Relaxed structures from a DFT study of these cases:
- the reaction Si* + Hacnac(g) → Si(acnac)* + H* (on O) (acnac = 4-iminopent-2-en-2-olate) at a top Si atom (originally bonded to 4 O) on amorphous SiO2 with 1.4 free OH per nm²
- a top Si atom (originally bonded to 4 O) carrying 1 acnac (the surface has 1 H on its O atoms; acnac = 4-iminopent-2-en-2-olate) on amorphous SiO2 with 1.4 free OH per nm²

They can include metastable forms and reference structures, such as a clean host or a free molecule. Learned potentials proposed many of the starting structures, and made any amorphous part.

A slab (C5H17NO59Si29), relaxed in r2SCAN+rVV10 with the first 34 atoms held:
111
Lattice="12.0481 0 0 -0.1842 12.0409 0 0 0 30" pbc="T T F"
H 6.495 8.504 6
H 1.397 2.37 6.221
H 5.891 4.253 6.189
H 11.44 11.547 6.235
O 0.269 11.591 6.618
O 0.771 2.226 6.933
O 8.161 3.645 7.092
H 10.633 4.226 7.212
Si 6.606 3.958 7.436
Si 6.571 8.685 7.449
Si 0.771 0.764 7.654
O 7.192 10.182 7.744
H 2.94 4.14 7.884
Si 9.444 3.98 8.027
O 5.941 2.668 8.148
O 7.549 7.546 8.092
O 5.076 8.57 8.086
O 2.237 0.405 8.21
O 6.488 5.182 8.481
O 9.145 0.083 8.704
O 11.695 0.874 8.784
O 9.067 5.368 8.81
O 3.884 10.753 8.875
O 9.703 2.679 8.951
Si 7.654 6.183 8.968
Si 7.948 10.878 9.001
Si 3.326 0.06 9.346
Si 10.2 1.178 9.301
Si 4.285 9.267 9.312
O 8.806 9.659 9.647
O 2.968 8.441 9.835
O 6.863 11.426 10.101
O 5.329 9.28 10.562
O 2.308 11.819 10.685
Si 3.045 4.298 9.372
O 4.47 1.141 9.642
Si 5.368 2.463 9.627
O 3.078 5.886 9.583
O 4.423 3.702 10.023
O 1.822 3.619 10.206
O 6.7 2.354 10.546
O 7.318 6.42 10.53
Si 2.818 7.055 10.649
O 10.418 1.094 10.878
O 1.372 6.815 11.343
Si 9.128 9.458 11.265
O 9.127 3.212 11.589
O 4.053 7.144 11.713
O 10.578 10.027 11.681
Si 7.067 11.552 11.697
Si 7.717 2.461 11.765
O 11.8 3.252 11.762
Si 1.375 3.376 11.757
O 8.963 7.933 11.78
Si 10.493 2.342 11.92
Si 7.642 7.003 12.002
Si 5.007 8.445 11.951
Si 2.003 0.306 12.149
O 7.988 10.3 12.075
O 8.176 0.861 12.157
O 1.992 1.942 12.241
O 6.412 7.925 12.535
O 0.328 11.8 12.491
O 5.764 11.864 12.598
O 1.818 4.666 12.674
Si 1.131 6.195 12.854
O 4.26 9.453 12.94
O 6.929 3.007 13.022
Si 11.28 10.699 13.001
O 7.79 5.837 13.099
O 2.88 11.771 13.227
O 10.361 1.636 13.339
O 11.691 5.871 13.398
O 1.732 7.437 13.742
O 0.052 9.554 13.797
Si 9.152 0.575 13.907
O 10.055 11.345 13.898
Si 3.61 10.519 13.959
Si 6.205 0.015 14.253
O 7.6 11.666 14.377
O 9.714 4.835 14.546
Si 7.198 2.651 14.594
Si 8.217 5.353 14.598
Si 1.229 8.739 14.608
O 2.509 9.733 14.824
H 0.289 0.806 14.876
O 6.021 1.534 14.866
O 8.595 1.867 14.856
Si 11.336 5.204 14.899
O 4.845 11.121 14.865
H 3.685 5.641 14.981
H 10.729 2.91 15.056
O 7.249 4.147 15.213
N 11.559 3.461 15.252
O 1.051 5.425 15.37
O 8.143 6.607 15.64
H 7.451 7.265 15.566
C 0.54 2.74 15.693
C 1.997 4.648 15.765
C 0.331 1.272 15.863
C 1.787 3.297 15.964
C 3.32 5.302 15.956
O 11.026 6.328 16.087
H 10.1 6.599 16.149
O 0.744 8.366 16.085
H 0.109 7.624 16.187
H 2.594 2.665 16.303
H 1.136 0.814 16.432
H 11.426 1.068 16.355
H 4.051 4.626 16.394
H 3.2 6.192 16.576

A slab (C5H17NO59Si29), relaxed in r2SCAN+rVV10 with the first 34 atoms held:
111
Lattice="12.0481 0 0 -0.1842 12.0409 0 0 0 30" pbc="T T F"
H 6.495 8.504 6
H 1.397 2.37 6.221
H 5.891 4.253 6.189
H 11.44 11.547 6.235
O 0.269 11.591 6.618
O 0.771 2.226 6.933
O 8.161 3.645 7.092
H 10.633 4.226 7.212
Si 6.606 3.958 7.436
Si 6.571 8.685 7.449
Si 0.771 0.764 7.654
O 7.192 10.182 7.744
H 2.94 4.14 7.884
Si 9.444 3.98 8.027
O 5.941 2.668 8.148
O 7.549 7.546 8.092
O 5.076 8.57 8.086
O 2.237 0.405 8.21
O 6.488 5.182 8.481
O 9.145 0.083 8.704
O 11.695 0.874 8.784
O 9.067 5.368 8.81
O 3.884 10.753 8.875
O 9.703 2.679 8.951
Si 7.654 6.183 8.968
Si 7.948 10.878 9.001
Si 3.326 0.06 9.346
Si 10.2 1.178 9.301
Si 4.285 9.267 9.312
O 8.806 9.659 9.647
O 2.968 8.441 9.835
O 6.863 11.426 10.101
O 5.329 9.28 10.562
O 2.308 11.819 10.685
Si 3.045 4.298 9.372
O 4.47 1.141 9.641
Si 5.368 2.464 9.627
O 3.077 5.887 9.583
O 4.423 3.702 10.023
O 1.822 3.619 10.206
O 6.7 2.355 10.547
O 7.318 6.42 10.53
Si 2.818 7.055 10.649
O 10.418 1.094 10.878
O 1.373 6.816 11.345
Si 9.127 9.458 11.264
O 9.127 3.212 11.588
O 4.054 7.143 11.713
O 10.578 10.027 11.68
Si 7.067 11.552 11.698
Si 7.717 2.461 11.766
O 11.801 3.252 11.762
Si 1.375 3.376 11.757
O 8.963 7.933 11.78
Si 10.493 2.342 11.92
Si 7.643 7.003 12.002
Si 5.007 8.445 11.951
Si 2.002 0.306 12.149
O 7.988 10.3 12.075
O 8.176 0.861 12.157
O 1.992 1.942 12.241
O 6.413 7.926 12.535
O 0.327 11.8 12.49
O 5.764 11.864 12.597
O 1.82 4.666 12.674
Si 1.132 6.195 12.855
O 4.259 9.452 12.94
O 6.931 3.008 13.023
Si 11.28 10.699 13
O 7.791 5.839 13.1
O 2.879 11.77 13.228
O 10.36 1.636 13.338
O 11.693 5.869 13.399
O 1.734 7.435 13.743
O 0.053 9.553 13.793
Si 9.152 0.574 13.907
O 10.056 11.345 13.897
Si 3.609 10.518 13.959
Si 6.205 0.015 14.252
O 7.6 11.665 14.376
O 9.716 4.832 14.543
Si 7.199 2.651 14.594
Si 8.22 5.352 14.598
Si 1.227 8.738 14.608
O 2.508 9.732 14.825
H 0.281 0.806 14.875
O 6.022 1.534 14.866
O 8.595 1.865 14.857
Si 11.337 5.201 14.9
O 4.844 11.121 14.864
H 3.683 5.66 15.013
H 10.732 2.906 15.05
N 11.561 3.458 15.249
O 7.251 4.147 15.214
O 1.05 5.424 15.374
O 8.15 6.606 15.641
H 7.472 7.278 15.553
C 0.541 2.738 15.694
C 1.994 4.648 15.776
C 0.331 1.27 15.863
C 1.785 3.296 15.974
C 3.315 5.303 15.98
O 11.024 6.324 16.088
H 10.098 6.596 16.147
O 0.735 8.366 16.082
H 0.102 7.622 16.183
H 2.59 2.665 16.318
H 1.14 0.81 16.426
H 11.43 1.066 16.361
H 4.046 4.625 16.413
H 3.189 6.183 16.614

A slab (C5H17NO59Si29), relaxed in r2SCAN+rVV10 with the first 34 atoms held:
111
Lattice="12.0481 0 0 -0.1842 12.0409 0 0 0 30" pbc="T T F"
H 6.495 8.504 6
H 1.397 2.37 6.221
H 5.891 4.253 6.189
H 11.44 11.547 6.235
O 0.269 11.591 6.618
O 0.771 2.226 6.933
O 8.161 3.645 7.092
H 10.633 4.226 7.212
Si 6.606 3.958 7.436
Si 6.571 8.685 7.449
Si 0.771 0.764 7.654
O 7.192 10.182 7.744
H 2.94 4.14 7.884
Si 9.444 3.98 8.027
O 5.941 2.668 8.148
O 7.549 7.546 8.092
O 5.076 8.57 8.086
O 2.237 0.405 8.21
O 6.488 5.182 8.481
O 9.145 0.083 8.704
O 11.695 0.874 8.784
O 9.067 5.368 8.81
O 3.884 10.753 8.875
O 9.703 2.679 8.951
Si 7.654 6.183 8.968
Si 7.948 10.878 9.001
Si 3.326 0.06 9.346
Si 10.2 1.178 9.301
Si 4.285 9.267 9.312
O 8.806 9.659 9.647
O 2.968 8.441 9.835
O 6.863 11.426 10.101
O 5.329 9.28 10.562
O 2.308 11.819 10.685
Si 3.045 4.298 9.372
O 4.469 1.143 9.643
Si 5.369 2.464 9.628
O 3.066 5.886 9.588
O 4.423 3.704 10.023
O 1.822 3.616 10.207
O 6.7 2.356 10.549
O 7.334 6.414 10.535
Si 2.82 7.058 10.653
O 10.425 1.096 10.876
Si 9.122 9.453 11.262
O 1.377 6.825 11.363
O 9.13 3.209 11.589
O 4.055 7.144 11.715
O 10.574 10.038 11.653
Si 7.067 11.55 11.698
Si 7.719 2.46 11.768
O 11.805 3.254 11.775
Si 1.38 3.374 11.758
O 8.974 7.931 11.781
Si 10.495 2.341 11.92
Si 7.656 6.992 12.016
Si 5.018 8.441 11.954
Si 2.005 0.307 12.146
O 7.985 10.297 12.074
O 8.181 0.858 12.153
O 2.003 1.944 12.244
O 6.42 7.916 12.524
O 0.321 11.818 12.472
O 5.766 11.869 12.601
O 1.827 4.664 12.677
Si 1.157 6.195 12.87
O 4.263 9.45 12.942
O 6.935 2.999 13.028
Si 11.279 10.708 12.965
O 7.824 5.828 13.109
O 2.867 11.758 13.232
O 10.368 1.625 13.334
O 11.73 5.884 13.456
O 0.081 9.552 13.722
O 1.768 7.428 13.766
Si 9.155 0.565 13.9
O 10.064 11.335 13.885
Si 3.621 10.517 13.961
Si 6.213 0.019 14.257
O 7.607 11.661 14.371
O 9.762 4.788 14.502
Si 7.222 2.655 14.6
Si 8.273 5.361 14.613
Si 1.237 8.757 14.565
H 0.31 0.737 14.783
O 2.516 9.729 14.838
O 6.042 1.537 14.879
O 8.613 1.855 14.857
Si 11.358 5.121 14.901
H 3.772 5.477 14.866
O 4.843 11.134 14.867
H 10.773 2.834 15.036
N 11.605 3.383 15.229
O 7.295 4.145 15.217
O 1.102 5.356 15.403
C 0.602 2.654 15.62
O 8.142 6.626 15.612
C 2.069 4.558 15.707
C 0.395 1.185 15.776
C 1.862 3.2 15.855
C 3.408 5.191 15.858
H 11.89 7.861 16.003
O 0.641 8.406 16.023
H 2.681 2.553 16.131
H 8.933 6.755 16.149
O 10.967 6.142 16.181
H 1.222 0.716 16.303
H 11.509 0.977 16.301
H 4.131 4.518 16.311
H 3.325 6.111 16.439
H 11.654 6.161 16.852

A slab (C5H17NO59Si29), relaxed in r2SCAN+rVV10 with the first 34 atoms held:
111
Lattice="12.0481 0 0 -0.1842 12.0409 0 0 0 30" pbc="T T F"
H 6.495 8.504 6
H 1.397 2.37 6.221
H 5.891 4.253 6.189
H 11.44 11.547 6.235
O 0.269 11.591 6.618
O 0.771 2.226 6.933
O 8.161 3.645 7.092
H 10.633 4.226 7.212
Si 6.606 3.958 7.436
Si 6.571 8.685 7.449
Si 0.771 0.764 7.654
O 7.192 10.182 7.744
H 2.94 4.14 7.884
Si 9.444 3.98 8.027
O 5.941 2.668 8.148
O 7.549 7.546 8.092
O 5.076 8.57 8.086
O 2.237 0.405 8.21
O 6.488 5.182 8.481
O 9.145 0.083 8.704
O 11.695 0.874 8.784
O 9.067 5.368 8.81
O 3.884 10.753 8.875
O 9.703 2.679 8.951
Si 7.654 6.183 8.968
Si 7.948 10.878 9.001
Si 3.326 0.06 9.346
Si 10.2 1.178 9.301
Si 4.285 9.267 9.312
O 8.806 9.659 9.647
O 2.968 8.441 9.835
O 6.863 11.426 10.101
O 5.329 9.28 10.562
O 2.308 11.819 10.685
Si 3.04 4.287 9.368
O 4.465 1.145 9.641
Si 5.368 2.464 9.626
O 3.033 5.873 9.591
O 4.419 3.704 10.022
O 1.814 3.588 10.184
O 6.701 2.352 10.536
O 7.324 6.431 10.53
Si 2.834 7.057 10.648
O 10.398 1.082 10.882
Si 9.117 9.447 11.265
O 1.395 6.889 11.372
O 9.109 3.198 11.611
Si 1.354 3.343 11.725
O 4.082 7.117 11.69
O 10.566 10.019 11.685
Si 7.062 11.539 11.699
Si 7.697 2.448 11.775
O 11.787 3.21 11.751
O 8.966 7.923 11.808
Si 10.467 2.318 11.942
Si 5.01 8.436 11.944
Si 7.626 6.995 12.017
O 7.984 10.289 12.074
Si 1.996 0.289 12.154
O 8.156 0.851 12.162
O 1.994 1.931 12.245
O 6.417 7.949 12.529
O 0.314 11.8 12.486
O 1.755 4.653 12.648
O 5.749 11.812 12.595
Si 1.059 6.183 12.807
O 4.201 9.42 12.905
O 6.874 2.98 13.014
Si 11.266 10.706 12.998
O 7.733 5.819 13.102
O 11.583 5.88 13.2
O 2.844 11.73 13.248
O 10.349 1.632 13.369
O 0.047 9.52 13.747
Si 9.136 0.575 13.937
O 1.599 7.282 13.902
H 10.463 7.692 13.932
O 10.053 11.339 13.914
Si 3.584 10.466 13.958
H 0.618 4.022 14.281
Si 6.002 11.996 14.25
O 7.59 11.636 14.38
Si 7.117 2.61 14.588
O 9.537 4.794 14.588
Si 8.016 5.337 14.649
Si 1.173 8.707 14.627
O 5.963 1.47 14.849
O 8.527 1.856 14.849
Si 10.908 5.666 14.771
O 10.422 7.298 14.81
O 2.491 9.645 14.814
O 4.828 11.05 14.855
H 0.229 1.553 15.142
N 0.051 4.317 15.064
O 7.089 4.095 15.222
H 1.775 2.346 15.441
O 7.772 6.541 15.699
H 8.477 7.202 15.672
C 0.785 2.161 15.864
C 0.046 3.444 16.061
H 11.775 8.073 16.126
O 0.62 8.446 16.118
O 10.86 5.885 16.559
H 0.889 1.603 16.791
C 11.418 3.715 17.253
C 10.884 4.968 17.473
H 11.413 2.98 18.043
H 9.266 5.653 18.642
C 10.315 5.382 18.784
H 10.831 6.278 19.135
H 10.394 4.596 19.531
